Relaxed structures from a DFT study of CO2 adsorbed on Ru/Si-terminated CsCl-type RuSi(110)

They can include metastable forms and reference structures, such as a clean host or a free molecule. Learned potentials proposed many of the starting structures, and made any amorphous part.

A slab (CO2Ru32Si32), relaxed in rev-vdW-DF2 with the first 32 atoms held:
67
Lattice="10.1525 0 0 -3.3842 9.5719 0 0 0 22.5" pbc="T T F"
Ru 0.846 1.196 6
Si 3.384 1.196 6
Ru 5.922 1.196 6
Si 8.46 1.196 6
Si 0 3.59 6
Ru 2.538 3.59 6
Si 5.076 3.59 6
Ru 7.614 3.59 6
Ru -0.846 5.982 6
Si 1.692 5.982 6
Ru 4.23 5.982 6
Si 6.768 5.982 6
Si -1.692 8.375 6
Ru 0.846 8.375 6
Si 3.384 8.375 6
Ru 5.922 8.375 6
Si 0 0 8.072
Ru 2.538 0 8.072
Si 5.076 0 8.072
Ru 7.614 0 8.072
Ru -0.846 2.393 8.072
Si 1.692 2.393 8.072
Ru 4.23 2.393 8.072
Si 6.768 2.393 8.072
Si -1.692 4.786 8.072
Ru 0.846 4.786 8.072
Si 3.384 4.786 8.072
Ru 5.922 4.786 8.072
Ru -2.538 7.179 8.072
Si 0 7.179 8.072
Ru 2.538 7.179 8.072
Si 5.076 7.179 8.072
Ru 2.548 3.608 10.049
Ru 0.846 1.16 10.072
Ru 5.916 1.188 10.09
Ru 7.612 3.587 10.082
Ru -0.844 5.971 10.096
Ru 4.234 5.988 10.091
Ru 0.811 8.389 10.107
Ru 5.914 8.366 10.096
Si 3.366 1.228 10.21
Si 8.46 1.195 10.177
Si 0.029 3.572 10.195
Si 5.077 3.597 10.177
Si 1.69 5.978 10.178
Si 6.766 5.984 10.183
Si -1.704 8.352 10.171
Si 3.384 8.375 10.184
Ru 7.616 0.006 12.13
Ru -0.834 2.389 12.12
Ru 4.231 2.43 12.118
Ru 0.872 4.759 12.141
Ru 5.93 4.796 12.125
Ru -2.533 7.185 12.124
Ru 2.527 7.175 12.118
Si 0.015 0.031 12.238
Si 5.088 0.007 12.24
Ru 2.538 0.054 12.212
Si 6.772 2.396 12.275
Si -1.686 4.784 12.251
Si 3.373 4.774 12.273
Si -0.001 7.166 12.266
Si 5.065 7.173 12.267
Si 1.665 2.42 12.736
C 2.313 0.625 14.249
O 1.869 1.905 14.396
O -0.793 9.472 15.165

A slab (CO2Ru32Si32), relaxed in rev-vdW-DF2 with the first 32 atoms held:
67
Lattice="10.1525 0 0 -3.3842 9.5719 0 0 0 22.5" pbc="T T F"
Ru 0.846 1.196 6
Si 3.384 1.196 6
Ru 5.922 1.196 6
Si 8.46 1.196 6
Si 0 3.59 6
Ru 2.538 3.59 6
Si 5.076 3.59 6
Ru 7.614 3.59 6
Ru -0.846 5.982 6
Si 1.692 5.982 6
Ru 4.23 5.982 6
Si 6.768 5.982 6
Si -1.692 8.375 6
Ru 0.846 8.375 6
Si 3.384 8.375 6
Ru 5.922 8.375 6
Si 0 0 8.072
Ru 2.538 0 8.072
Si 5.076 0 8.072
Ru 7.614 0 8.072
Ru -0.846 2.393 8.072
Si 1.692 2.393 8.072
Ru 4.23 2.393 8.072
Si 6.768 2.393 8.072
Si -1.692 4.786 8.072
Ru 0.846 4.786 8.072
Si 3.384 4.786 8.072
Ru 5.922 4.786 8.072
Ru -2.538 7.179 8.072
Si 0 7.179 8.072
Ru 2.538 7.179 8.072
Si 5.076 7.179 8.072
Ru 0.846 1.196 10.09
Ru 5.922 1.196 10.09
Ru 2.537 3.59 10.091
Ru 7.614 3.59 10.09
Ru -0.845 5.982 10.092
Ru 4.229 5.983 10.091
Ru 0.847 8.375 10.091
Ru 5.922 8.375 10.09
Si 3.384 1.196 10.184
Si 8.46 1.196 10.182
Si 0 3.589 10.183
Si 5.077 3.589 10.183
Si 1.692 5.982 10.184
Si 6.768 5.982 10.184
Si -1.693 8.376 10.183
Si 3.384 8.376 10.183
Ru 2.538 0 12.126
Ru 7.615 0.001 12.125
Ru 4.23 2.392 12.126
Ru 9.305 2.392 12.125
Ru 0.846 4.786 12.128
Ru 5.923 4.786 12.126
Ru -2.539 7.178 12.126
Ru 2.538 7.179 12.128
Si 0.001 -0.001 12.274
Si 5.077 0.002 12.273
Si 1.691 2.39 12.272
Si 6.767 2.393 12.274
Si 3.387 4.784 12.263
Si 8.458 4.784 12.272
Si -0.003 7.18 12.263
Si 5.078 7.181 12.273
O 0.997 4.955 15.573
C 1.648 5.928 15.593
O 2.299 6.9 15.609

A slab (CO2Ru32Si32), relaxed in rev-vdW-DF2 with the first 32 atoms held:
67
Lattice="10.1525 0 0 -3.3842 9.5719 0 0 0 22.5" pbc="T T F"
Ru 0.846 1.196 6
Si 3.384 1.196 6
Ru 5.922 1.196 6
Si 8.46 1.196 6
Si 0 3.59 6
Ru 2.538 3.59 6
Si 5.076 3.59 6
Ru 7.614 3.59 6
Ru -0.846 5.982 6
Si 1.692 5.982 6
Ru 4.23 5.982 6
Si 6.768 5.982 6
Si -1.692 8.375 6
Ru 0.846 8.375 6
Si 3.384 8.375 6
Ru 5.922 8.375 6
Si 0 0 8.072
Ru 2.538 0 8.072
Si 5.076 0 8.072
Ru 7.614 0 8.072
Ru -0.846 2.393 8.072
Si 1.692 2.393 8.072
Ru 4.23 2.393 8.072
Si 6.768 2.393 8.072
Si -1.692 4.786 8.072
Ru 0.846 4.786 8.072
Si 3.384 4.786 8.072
Ru 5.922 4.786 8.072
Ru -2.538 7.179 8.072
Si 0 7.179 8.072
Ru 2.538 7.179 8.072
Si 5.076 7.179 8.072
Ru 0.845 1.197 10.091
Ru 5.923 1.196 10.091
Ru 2.538 3.589 10.09
Ru 7.615 3.589 10.091
Ru -0.847 5.982 10.09
Ru 4.231 5.982 10.09
Ru 0.846 8.376 10.09
Ru 5.921 8.376 10.091
Si 3.384 1.196 10.184
Si 8.46 1.196 10.184
Si 0 3.59 10.183
Si 5.075 3.59 10.183
Si 1.692 5.982 10.182
Si 6.768 5.982 10.184
Si -1.691 8.375 10.183
Si 3.384 8.375 10.183
Ru 2.539 0 12.126
Ru 7.614 0 12.128
Ru -0.846 2.393 12.128
Ru 4.23 2.392 12.126
Ru 0.847 4.787 12.125
Ru 5.923 4.786 12.126
Ru -2.539 7.178 12.126
Ru 2.537 7.177 12.125
Si 1.694 2.395 12.273
Si 6.766 2.395 12.263
Si -1.691 4.788 12.273
Si 3.385 4.785 12.274
Si -0.001 7.179 12.274
Si 5.075 7.176 12.272
Si -3.381 9.57 12.262
Si 1.69 9.57 12.272
O 7.778 0.159 15.568
C 8.452 1.116 15.593
O 9.125 2.072 15.615

A slab (CO2Ru32Si32), relaxed in rev-vdW-DF2 with the first 32 atoms held:
67
Lattice="10.1525 0 0 -3.3842 9.5719 0 0 0 22.5" pbc="T T F"
Ru 0.846 1.196 6
Si 3.384 1.196 6
Ru 5.922 1.196 6
Si 8.46 1.196 6
Si 0 3.59 6
Ru 2.538 3.59 6
Si 5.076 3.59 6
Ru 7.614 3.59 6
Ru -0.846 5.982 6
Si 1.692 5.982 6
Ru 4.23 5.982 6
Si 6.768 5.982 6
Si -1.692 8.375 6
Ru 0.846 8.375 6
Si 3.384 8.375 6
Ru 5.922 8.375 6
Si 0 0 8.072
Ru 2.538 0 8.072
Si 5.076 0 8.072
Ru 7.614 0 8.072
Ru -0.846 2.393 8.072
Si 1.692 2.393 8.072
Ru 4.23 2.393 8.072
Si 6.768 2.393 8.072
Si -1.692 4.786 8.072
Ru 0.846 4.786 8.072
Si 3.384 4.786 8.072
Ru 5.922 4.786 8.072
Ru -2.538 7.179 8.072
Si 0 7.179 8.072
Ru 2.538 7.179 8.072
Si 5.076 7.179 8.072
Ru 0.846 1.197 10.09
Ru 5.923 1.197 10.09
Ru 2.538 3.59 10.09
Ru 7.614 3.59 10.091
Ru -0.847 5.983 10.092
Ru 4.231 5.982 10.091
Ru 0.846 8.375 10.09
Ru 5.923 8.375 10.091
Si 3.384 1.197 10.182
Si 8.46 1.197 10.184
Si 0.001 3.589 10.183
Si 5.076 3.589 10.183
Si 1.692 5.983 10.184
Si 6.768 5.982 10.184
Si -1.692 8.376 10.183
Si 3.383 8.376 10.183
Ru 2.539 0.001 12.125
Ru 7.615 0.001 12.126
Ru -0.846 2.393 12.126
Ru 4.229 2.392 12.125
Ru 0.846 4.787 12.126
Ru 5.922 4.786 12.128
Ru -2.538 7.179 12.128
Ru 2.538 7.179 12.126
Si 0.001 0.003 12.272
Si 5.077 0 12.274
Si 1.691 2.394 12.274
Si 6.767 2.391 12.272
Si -1.69 4.785 12.263
Si 3.382 4.784 12.272
Si 0.002 7.181 12.272
Si 5.074 7.181 12.262
O 6.082 5.062 15.592
C 6.756 6.019 15.589
O 7.429 6.975 15.584

A slab (CO2Ru32Si32), relaxed in rev-vdW-DF2 with the first 32 atoms held:
67
Lattice="10.1525 0 0 -3.3842 9.5719 0 0 0 22.5" pbc="T T F"
Ru 0.846 1.196 6
Si 3.384 1.196 6
Ru 5.922 1.196 6
Si 8.46 1.196 6
Si 0 3.59 6
Ru 2.538 3.59 6
Si 5.076 3.59 6
Ru 7.614 3.59 6
Ru -0.846 5.982 6
Si 1.692 5.982 6
Ru 4.23 5.982 6
Si 6.768 5.982 6
Si -1.692 8.375 6
Ru 0.846 8.375 6
Si 3.384 8.375 6
Ru 5.922 8.375 6
Si 0 0 8.072
Ru 2.538 0 8.072
Si 5.076 0 8.072
Ru 7.614 0 8.072
Ru -0.846 2.393 8.072
Si 1.692 2.393 8.072
Ru 4.23 2.393 8.072
Si 6.768 2.393 8.072
Si -1.692 4.786 8.072
Ru 0.846 4.786 8.072
Si 3.384 4.786 8.072
Ru 5.922 4.786 8.072
Ru -2.538 7.179 8.072
Si 0 7.179 8.072
Ru 2.538 7.179 8.072
Si 5.076 7.179 8.072
Ru 5.908 1.181 10.049
Ru 0.822 1.225 10.106
Ru 2.55 3.592 10.096
Ru 7.649 3.602 10.072
Ru -0.839 5.994 10.096
Ru 4.232 5.986 10.082
Ru 0.843 8.371 10.091
Ru 5.928 8.385 10.089
Si 3.388 1.2 10.178
Si 8.425 1.202 10.209
Si 0.018 3.609 10.171
Si 5.102 3.567 10.195
Si 1.69 5.984 10.184
Si 6.769 5.983 10.177
Si -1.692 8.376 10.184
Si 3.377 8.371 10.177
Ru 2.538 0.009 12.117
Ru 4.263 2.376 12.141
Ru 0.841 4.778 12.123
Ru 5.929 4.774 12.12
Ru 2.532 7.167 12.126
Ru 7.608 7.175 12.13
Ru 4.195 9.558 12.117
Ru 9.256 2.373 12.211
Si 8.435 4.76 12.239
Si 6.766 9.558 12.241
Si 5.083 0.015 12.274
Si 1.702 2.397 12.266
Si 3.388 4.78 12.251
Si 0.002 7.191 12.267
Si 5.074 7.174 12.275
Si 6.733 2.407 12.735
C 8.643 2.392 14.248
O 7.287 2.383 14.395
O -0.735 2.37 15.166
